Relaxed structures: I-42d CdGeAs2(100) on Pm-3m BaSnO3(100)

1 cell of CdGeAs2(100) on 4 of BaSnO3(100), with [010] along [011]; the film is strained by +3.5% and −2.2% in the plane and −0.6% along its normal. The learned potential PET-MAD placed the film on the substrate, for up to three pairs of terminations. DFT then relaxed up to 6 Å on each side of the interface, with the rest of the substrate held and the rest of the film rigid, and the same atoms of each slab alone.

The interface (32 As, 20 Ba, 16 Cd, 16 Ge, 60 O and 20 Sn atoms), relaxed in r2SCAN+rVV10:
164
Lattice="4.1233 4.1233 0 -8.2465 8.2465 0 0 0 56" pbc="T T F"
O 2.059 2.06 6.78
O -2.065 6.183 6.78
O 2.059 6.183 6.78
O -2.065 10.307 6.78
Ba -4.122 4.122 6.904
Ba 0.001 4.122 6.904
Ba -8.245 8.245 6.904
Ba -4.122 8.245 6.904
O 0 2.06 8.84
Sn 2.06 2.059 8.819
O -2.061 4.122 8.841
O 2.062 4.122 8.841
O -4.123 6.183 8.84
Sn -2.063 6.183 8.819
O 0 6.183 8.84
Sn 2.061 6.183 8.819
O -6.184 8.245 8.841
O -2.061 8.245 8.841
O -4.123 10.306 8.84
Sn -2.063 10.306 8.819
O -2.063 2.062 10.89
O 2.061 2.062 10.89
Ba -0.003 4.12 10.919
Ba 4.121 4.12 10.919
O -6.186 6.185 10.89
O -2.063 6.185 10.89
Ba -4.126 8.244 10.919
Ba -0.002 8.244 10.919
Sn -2.062 2.062 12.953
O 0 2.062 12.953
Sn 2.062 2.062 12.953
O -2.062 4.123 12.953
O 2.062 4.123 12.953
Sn -6.185 6.185 12.953
O -4.123 6.185 12.953
Sn -2.062 6.185 12.953
O 0 6.185 12.953
O -6.185 8.246 12.953
O -2.062 8.246 12.953
O -4.123 10.308 12.953
Ba 0 0 15.015
O -2.062 2.062 15.015
O 2.062 2.062 15.015
Ba -4.123 4.123 15.015
Ba 0 4.123 15.015
O -6.185 6.185 15.015
O -2.062 6.185 15.015
Ba -4.123 8.246 15.015
Sn -2.062 2.062 17.076
O 0 2.062 17.076
Sn 2.062 2.062 17.076
O -2.062 4.123 17.076
O 2.062 4.123 17.076
Sn -6.185 6.185 17.076
O -4.123 6.185 17.076
Sn -2.062 6.185 17.076
O 0 6.185 17.076
O -6.185 8.246 17.076
O -2.062 8.246 17.076
O -4.123 10.308 17.076
Ba 0 0 19.138
O -2.062 2.062 19.138
O 2.062 2.062 19.138
Ba -4.123 4.123 19.138
Ba 0 4.123 19.138
O -6.185 6.185 19.138
O -2.062 6.185 19.138
Ba -4.123 8.246 19.138
O -0.006 2.076 21.146
O -4.12 6.183 21.148
Sn -2.06 2.069 21.19
Sn 2.059 2.062 21.202
O -2.067 4.13 21.181
O 2.061 4.133 21.179
Sn -6.177 6.182 21.204
Sn -2.072 6.185 21.194
O -0.011 6.198 21.241
O -6.197 8.242 21.197
O -2.046 8.24 21.218
O -4.114 10.292 21.241
O 1.971 2.096 23.242
Ba 0.029 4.099 23.196
Ba -4.155 8.253 23.243
Ba -0.019 0.037 23.263
O -2.037 2.104 23.251
Ba -4.109 4.121 23.257
O -2.187 6.125 23.287
O -6.012 6.163 23.27
O -4.184 10.331 24.985
O -0.004 2.092 25.247
O 0.057 6.178 25.221
O -6.155 8.214 25.154
O -2.053 8.259 25.185
Sn -2.028 2.049 25.318
O 1.902 4.136 25.31
Sn -1.947 6.25 25.299
Sn -6.154 10.252 25.345
Sn -2.23 10.32 25.295
O -1.874 4.155 25.43
O -4.072 6.14 25.712
Cd 0.006 4.019 26.7
Ge -4.177 6.039 27.507
As 1.592 2.292 28.015
As -2.311 10.319 27.981
As -1.865 6.081 28.147
As 1.596 6.211 28.177
Ge 2.092 4.152 29.453
Cd -6.283 8.407 29.492
Ge -1.962 4.044 29.578
Cd -2.02 8.275 29.674
As 0.087 4.136 30.885
As 3.986 4.05 31.029
As -3.933 4.269 31.035
As -4.184 8.283 31.149
Cd -0.008 2.102 32.5
Ge -4.137 6.215 32.489
Cd -0.014 6.203 32.498
Ge -4.136 10.345 32.489
As -6.197 6.214 33.807
As 2.17 2.194 33.979
As -2.192 6.114 33.978
As -2.074 2.093 34.139
Ge -2.074 4.16 35.451
Ge 2.048 4.153 35.451
Cd -6.199 8.265 35.46
Cd -2.069 8.287 35.462
As -0.012 4.152 36.769
As 3.993 4.052 36.94
As -4.015 4.256 36.941
As -4.136 8.278 37.101
Cd -0.008 2.102 38.424
Ge -4.137 6.215 38.413
Cd -0.014 6.203 38.422
Ge -4.136 10.345 38.413
As -6.197 6.214 39.731
As 2.17 2.194 39.904
As -2.192 6.114 39.902
As -2.074 2.093 40.063
Ge -2.074 4.16 41.375
Ge 2.048 4.153 41.375
Cd -6.199 8.265 41.384
Cd -2.069 8.287 41.386
As -0.012 4.152 42.693
As 3.993 4.052 42.864
As -4.015 4.256 42.865
As -4.136 8.278 43.025
Cd -0.008 2.102 44.348
Ge -4.137 6.215 44.337
Cd -0.014 6.203 44.347
Ge -4.136 10.345 44.337
As -2.073 10.316 45.686
As 2.172 2.195 45.815
As -2.179 6.118 45.829
As -2.091 2.116 45.906
Ge 1.972 4.203 47.222
Ge -2.127 4.13 47.3
Cd -6.217 8.253 47.337
Cd -1.912 8.263 47.404
As -0.038 3.758 48.603
Ge -4.363 10.194 48.822
As 3.85 4.256 48.854
As -3.875 4.567 48.937
As -4.116 8.018 49.125
Cd 0.047 6.212 49.215

The strained slab of I-42d CdGeAs2(100) alone (32 As, 16 Cd and 16 Ge atoms), relaxed in r2SCAN+rVV10:
64
Lattice="4.1233 4.1233 0 -8.2465 8.2465 0 0 0 35.84" pbc="T T F"
Cd -0.073 2.196 7.107
As -2.402 10.392 7.167
Ge -4.336 6.056 7.422
As -5.845 10.63 7.397
As -2.031 5.985 7.482
As 1.601 6.218 7.737
Cd -6.272 8.456 8.93
Ge 1.972 4.124 9.045
Cd -2.106 8.316 9.015
Ge -2.095 4.104 9.127
As -0.048 4.154 10.422
As 3.96 4.076 10.509
As -4.072 4.274 10.547
As -4.205 8.303 10.639
Cd -0.056 2.121 12.003
Ge -4.185 6.234 11.992
Cd -0.063 6.222 12.001
Ge -4.184 10.364 11.992
As -2.122 10.357 13.31
As 2.122 2.213 13.482
As -2.241 6.133 13.48
As 2.001 6.235 13.642
Ge -2.122 4.18 14.954
Ge 2 4.172 14.954
Cd -6.248 8.284 14.963
Cd -2.118 8.306 14.965
As -0.061 4.172 16.272
As 3.944 4.071 16.442
As -4.063 4.275 16.444
As -4.184 8.297 16.604
Cd -0.056 2.121 17.927
Ge -4.185 6.234 17.916
Cd -0.063 6.222 17.925
Ge -4.184 10.364 17.916
As -2.122 10.357 19.234
As 2.122 2.213 19.406
As -2.241 6.133 19.404
As 2.001 6.235 19.566
Ge -2.122 4.18 20.878
Ge 2 4.172 20.878
Cd -6.248 8.284 20.887
Cd -2.118 8.306 20.889
As -0.061 4.172 22.196
As 3.944 4.071 22.366
As -4.063 4.275 22.368
As -4.184 8.297 22.528
Ge -4.185 6.234 23.84
Cd -0.063 6.222 23.849
Ge -4.184 10.364 23.84
Cd -0.056 2.121 23.851
As -2.122 10.335 25.189
As 2.123 2.214 25.318
As -2.227 6.137 25.331
As 1.984 6.258 25.409
Ge 1.924 4.222 26.725
Ge -2.175 4.149 26.802
Cd -6.265 8.272 26.84
Cd -1.96 8.282 26.907
As -0.086 3.777 28.106
Ge -4.412 10.213 28.324
As 3.802 4.275 28.356
As -3.923 4.586 28.44
As -4.164 8.037 28.627
Cd -0.001 6.231 28.718

The interface (32 As, 20 Ba, 16 Cd, 16 Ge, 60 O and 20 Sn atoms), relaxed in r2SCAN+rVV10:
164
Lattice="4.1233 4.1233 0 -8.2465 8.2465 0 0 0 56" pbc="T T F"
O -0.001 2.059 6.648
O -2.059 4.122 6.647
O 2.064 4.122 6.647
O -4.124 6.182 6.648
O -0.001 6.182 6.648
O -6.182 8.245 6.647
O -2.059 8.245 6.647
O -4.124 10.306 6.648
Sn 2.06 2.06 6.666
Sn -2.063 6.184 6.666
Sn 2.06 6.184 6.666
Sn -2.063 10.307 6.666
Ba -0.002 4.12 8.639
Ba -4.125 8.243 8.639
Ba -0.002 8.243 8.639
Ba -4.125 12.366 8.639
O 2.062 2.061 8.692
O -2.062 6.184 8.692
O 2.062 6.184 8.692
O -2.062 10.307 8.692
O 0.001 2.061 10.748
O -2.059 4.122 10.749
O 2.064 4.122 10.749
O -4.122 6.184 10.748
O 0.001 6.184 10.748
O -6.183 8.245 10.749
O -2.059 8.245 10.749
O -4.123 10.308 10.748
Sn -2.061 6.183 10.754
Sn 2.062 6.183 10.754
Sn -6.184 10.306 10.754
Sn -2.061 10.306 10.754
Ba 0 0 12.809
O -2.062 2.062 12.809
O 2.062 2.062 12.809
Ba -4.123 4.123 12.809
Ba 0 4.123 12.809
O -6.185 6.185 12.809
O -2.062 6.185 12.809
Ba -4.123 8.246 12.809
Sn -2.062 2.062 14.87
O 0 2.062 14.87
Sn 2.062 2.062 14.87
O -2.062 4.123 14.87
O 2.062 4.123 14.87
Sn -6.185 6.185 14.87
O -4.123 6.185 14.87
Sn -2.062 6.185 14.87
O 0 6.185 14.87
O -6.185 8.246 14.87
O -2.062 8.246 14.87
O -4.123 10.308 14.87
Ba 0 0 16.932
O -2.062 2.062 16.932
O 2.062 2.062 16.932
Ba -4.123 4.123 16.932
Ba 0 4.123 16.932
O -6.185 6.185 16.932
O -2.062 6.185 16.932
Ba -4.123 8.246 16.932
Sn -2.062 2.062 18.994
O 0 2.062 18.994
Sn 2.062 2.062 18.994
O -2.062 4.123 18.994
O 2.062 4.123 18.994
Sn -6.185 6.185 18.994
O -4.123 6.185 18.994
Sn -2.062 6.185 18.994
O 0 6.185 18.994
O -6.185 8.246 18.994
O -2.062 8.246 18.994
O -4.123 10.308 18.994
Ba -0.002 0.002 21.047
O 2.059 2.063 21.033
Ba -4.121 4.122 21.029
Ba 0.014 4.111 21.038
O -2.07 6.182 21.039
Ba -4.137 8.26 21.04
O -2.095 2.095 21.077
O -6.142 6.152 21.078
Sn -2.057 2.061 23.143
O 0.012 2.071 23.052
Sn 2.06 2.062 23.104
O 2.053 4.112 23.097
Sn -2.057 6.187 23.075
O -6.171 8.258 23.087
O -4.142 10.312 23.052
Sn -2.067 10.311 23.137
O -2.072 4.171 23.191
O -4.08 6.186 23.207
O -0.033 6.183 23.161
O -2.048 8.203 23.177
O -2.016 2.068 25.123
Ba -4.127 4.127 25.123
Ba 0.047 4.066 25.114
Ba -8.235 8.252 25.115
Ba -4.165 8.319 25.134
O -2.139 10.294 25.107
O 2.038 2.043 25.188
O -1.972 6.205 25.465
Ge -2.084 6.115 27.287
Cd 2.075 2.159 27.535
As -4.313 6.241 27.892
As 0.176 5.996 28.069
As -3.701 10.637 28.125
As -0.362 2.118 28.385
Cd -4.095 4.204 29.625
Cd -4.138 8.381 29.583
Ge -0.002 4.168 29.733
Ge 4.07 4.152 29.717
As 2.036 4.184 31.051
As -6.293 8.228 31.147
As -1.965 4.3 31.165
As -2.072 8.311 31.269
Cd -2.065 2.12 32.627
Cd 2.065 2.142 32.629
Ge -6.186 6.263 32.618
Ge -2.064 6.255 32.618
As -4.125 6.255 33.936
As -0.12 6.154 34.106
As -4.004 10.481 34.108
As -0.002 2.133 34.268
Ge -0.002 0.07 35.58
Cd -4.12 4.204 35.591
Ge -0.002 4.201 35.58
Cd -4.127 8.305 35.589
As 2.06 4.193 36.898
As -1.942 4.296 37.07
As -6.305 8.216 37.068
As -2.063 8.318 37.23
Ge -6.186 6.263 38.542
Ge -2.064 6.255 38.542
Cd -2.065 2.12 38.551
Cd 2.065 2.142 38.553
As -4.125 6.255 39.86
As -0.12 6.154 40.03
As -4.004 10.481 40.032
As -0.002 2.133 40.192
Ge -0.002 0.07 41.504
Cd -4.12 4.204 41.515
Ge -0.002 4.201 41.504
Cd -4.127 8.305 41.513
As 2.06 4.193 42.822
As -1.942 4.296 42.994
As -6.305 8.216 42.992
As -2.063 8.318 43.154
Cd -2.065 2.12 44.475
Cd 2.065 2.142 44.477
Ge -6.186 6.263 44.466
Ge -2.064 6.255 44.466
As -4.124 6.233 45.815
As -4.002 10.482 45.944
As -0.018 2.156 46.035
As -0.106 6.158 45.957
Ge -0.079 0.12 47.35
Ge -0.054 4.17 47.428
Cd -3.963 4.181 47.533
Cd -4.144 8.293 47.466
As 2.035 3.798 48.732
As -6.448 8.42 48.982
Ge -2.291 10.234 48.95
As -1.802 4.607 49.066
Cd -2.004 2.129 49.344
As -2.044 8.059 49.253

The interface (32 As, 20 Ba, 16 Cd, 16 Ge, 60 O and 20 Sn atoms), relaxed in r2SCAN+rVV10:
164
Lattice="4.1233 4.1233 0 -8.2465 8.2465 0 0 0 57.6" pbc="T T F"
O 2.059 2.06 7.127
O -2.065 6.183 7.127
O 2.059 6.183 7.127
O -2.065 10.307 7.127
Ba -4.122 4.122 7.251
Ba 0.001 4.122 7.251
Ba -8.245 8.245 7.251
Ba -4.122 8.245 7.251
O 0 2.06 9.187
Sn 2.06 2.059 9.166
O -2.061 4.122 9.188
O 2.062 4.122 9.188
O -4.123 6.183 9.187
Sn -2.063 6.183 9.166
O 0 6.183 9.187
Sn 2.061 6.183 9.166
O -6.184 8.245 9.188
O -2.061 8.245 9.188
O -4.123 10.306 9.187
Sn -2.063 10.306 9.166
O -2.063 2.062 11.237
O 2.061 2.062 11.237
O -6.186 6.185 11.237
O -2.063 6.185 11.237
Ba -0.003 4.12 11.266
Ba 4.121 4.12 11.266
Ba -4.126 8.244 11.266
Ba -0.002 8.244 11.266
Sn -2.062 2.062 13.3
O 0 2.062 13.3
Sn 2.062 2.062 13.3
O -2.062 4.123 13.3
O 2.062 4.123 13.3
Sn -6.185 6.185 13.3
O -4.123 6.185 13.3
Sn -2.062 6.185 13.3
O 0 6.185 13.3
O -6.185 8.246 13.3
O -2.062 8.246 13.3
O -4.123 10.308 13.3
Ba 0 0 15.362
O -2.062 2.062 15.362
O 2.062 2.062 15.362
Ba -4.123 4.123 15.362
Ba 0 4.123 15.362
O -6.185 6.185 15.362
O -2.062 6.185 15.362
Ba -4.123 8.246 15.362
Sn -2.062 2.062 17.423
O 0 2.062 17.423
Sn 2.062 2.062 17.423
O -2.062 4.123 17.423
O 2.062 4.123 17.423
Sn -6.185 6.185 17.423
O -4.123 6.185 17.423
Sn -2.062 6.185 17.423
O 0 6.185 17.423
O -6.185 8.246 17.423
O -2.062 8.246 17.423
O -4.123 10.308 17.423
Ba 0 0 19.485
O -2.062 2.062 19.485
O 2.062 2.062 19.485
Ba -4.123 4.123 19.485
Ba 0 4.123 19.485
O -6.185 6.185 19.485
O -2.062 6.185 19.485
Ba -4.123 8.246 19.485
Sn -2.031 2.056 21.549
O 0 2.083 21.467
Sn 2.042 2.071 21.542
O 2.067 4.13 21.516
O -4.124 6.144 21.485
Sn -2.074 6.184 21.52
O -2.088 8.238 21.525
O -2.022 4.106 21.57
O 0.028 6.197 21.613
O -6.196 8.263 21.551
O -4.151 10.301 21.612
Sn -2.062 10.299 21.577
Ba 0.003 4.202 23.507
O -2.107 6.174 23.539
O 1.773 2.186 23.636
O -6.103 6.237 23.627
Ba -4.146 8.182 23.613
Ba -0.063 8.278 23.627
Ba -4.037 12.281 23.574
O -1.856 1.889 23.692
O -2.021 4.106 25.341
O -4.224 10.206 25.263
O -2.081 8.141 25.43
Sn 2.095 2.174 25.648
Sn -2.066 6.135 25.569
O -0.023 6.095 25.613
Sn -1.763 2.149 25.714
O -4.188 6.115 25.708
O -6.55 8.478 25.889
Sn -2.27 10.145 25.936
O 2.58 4.172 26.017
O 0.151 2.462 26.458
As 0.481 6.17 27.437
As -3.733 6.266 27.561
Cd -8.02 8.376 27.612
Ge -4.112 8.659 28.253
Cd -0.003 3.693 28.413
Ge -0.192 8.2 28.569
As -6.189 8.226 29.62
As -2.206 3.736 29.837
As 2.242 3.832 29.799
As -2.242 8.09 29.828
Ge 2.017 5.86 31.224
Ge -6.251 10.069 31.202
Cd -2.095 5.933 31.29
Cd -2.132 10.277 31.255
As -0.057 1.825 32.543
As 0.064 6.051 32.716
As -4.299 9.971 32.714
As -4.181 5.95 32.876
Cd -0.059 3.876 34.197
Ge -4.18 8.018 34.187
Ge -0.058 8.01 34.188
Cd -4.176 12.144 34.198
As -2.119 8.01 35.505
As -2.237 3.786 35.676
As -6.121 8.113 35.678
As 2.005 3.888 35.838
Ge 2.005 5.956 37.149
Ge -6.243 10.072 37.15
Cd -2.114 5.959 37.16
Cd -2.121 10.06 37.159
As -0.057 1.825 38.467
As 0.064 6.051 38.64
As -4.299 9.971 38.638
As -4.181 5.95 38.8
Cd -0.059 3.876 40.121
Ge -4.18 8.018 40.111
Ge -0.058 8.01 40.112
Cd -4.176 12.144 40.123
As -2.119 8.01 41.429
As -2.237 3.786 41.6
As -6.121 8.113 41.602
As 2.004 3.888 41.762
Cd -2.114 5.959 43.085
Ge 2.005 5.956 43.073
Ge -6.243 10.072 43.074
Cd -2.121 10.06 43.083
As -0.057 1.825 44.391
As 0.064 6.051 44.564
As -4.299 9.971 44.562
As -4.181 5.95 44.724
Cd -0.27 3.861 45.938
Ge -4.143 7.996 46.056
Ge -0.038 8.052 46.086
Cd -4.021 12.138 46.061
As 1.899 3.777 47.296
As -2.091 7.961 47.478
As -2.266 3.637 47.623
As -5.986 8.167 47.627
Cd -1.055 5.731 48.663
Cd -2.811 10.164 48.794
Ge 1.804 1.984 48.925
Ge 1.641 5.6 48.869
As -0.387 1.171 50.278
As -4.616 11.059 50.49

The strained slab of I-42d CdGeAs2(100) alone (32 As, 16 Cd and 16 Ge atoms), relaxed in r2SCAN+rVV10:
64
Lattice="4.1233 4.1233 0 -8.2465 8.2465 0 0 0 38.4" pbc="T T F"
As -0.757 6.612 7.356
As -3.249 6.473 7.585
Ge -4.05 4.286 8.94
Cd 0.119 4.792 9.026
Ge -3.58 8.575 8.991
Cd -3.696 11.267 9.133
As -1.992 3.851 10.236
As -5.747 8.381 10.207
As 2.325 4.07 10.341
As -1.741 8.346 10.543
Ge -1.815 1.983 11.777
Cd -1.844 6.021 11.771
Ge -6.013 10.273 11.752
Cd -5.957 6.406 11.902
As 0.217 2.029 13.106
As 0.338 6.255 13.278
As -4.024 10.175 13.276
As -3.906 6.154 13.438
Ge -3.906 8.222 14.75
Ge -3.907 4.091 14.75
Cd 0.215 4.079 14.759
Cd -8.025 8.224 14.761
As -1.844 8.213 16.068
As -1.963 3.99 16.238
As -5.846 8.317 16.24
As 2.279 4.092 16.4
Ge -1.844 2.037 17.712
Cd -5.97 6.141 17.721
Cd -1.84 6.163 17.723
Ge -5.968 10.276 17.712
As 0.217 2.029 19.03
As 0.338 6.255 19.202
As -4.024 10.175 19.2
As -3.906 6.154 19.362
Ge -3.907 4.091 20.674
Cd 0.215 4.079 20.683
Cd -8.025 8.224 20.685
Ge -3.906 8.222 20.674
As -1.844 8.213 21.992
As -1.963 3.99 22.163
As -5.846 8.317 22.164
As 2.279 4.092 22.324
Ge -1.844 2.037 23.636
Cd -5.97 6.141 23.645
Cd -1.84 6.163 23.647
Ge -5.968 10.276 23.636
As 0.217 2.029 24.954
As 0.338 6.255 25.126
As -4.024 10.175 25.125
As -3.906 6.154 25.286
Cd 0.005 4.065 26.5
Ge -3.886 4.132 26.648
Cd -7.87 8.219 26.624
Ge -3.868 8.2 26.618
As 2.174 3.981 27.858
As -1.817 8.165 28.041
As -1.992 3.841 28.186
As -5.711 8.371 28.19
Cd -0.78 5.935 29.226
Ge 1.915 5.804 29.431
Cd -2.537 10.368 29.357
Ge 2.079 2.188 29.487
As -0.112 1.375 30.84
As -4.342 11.263 31.052
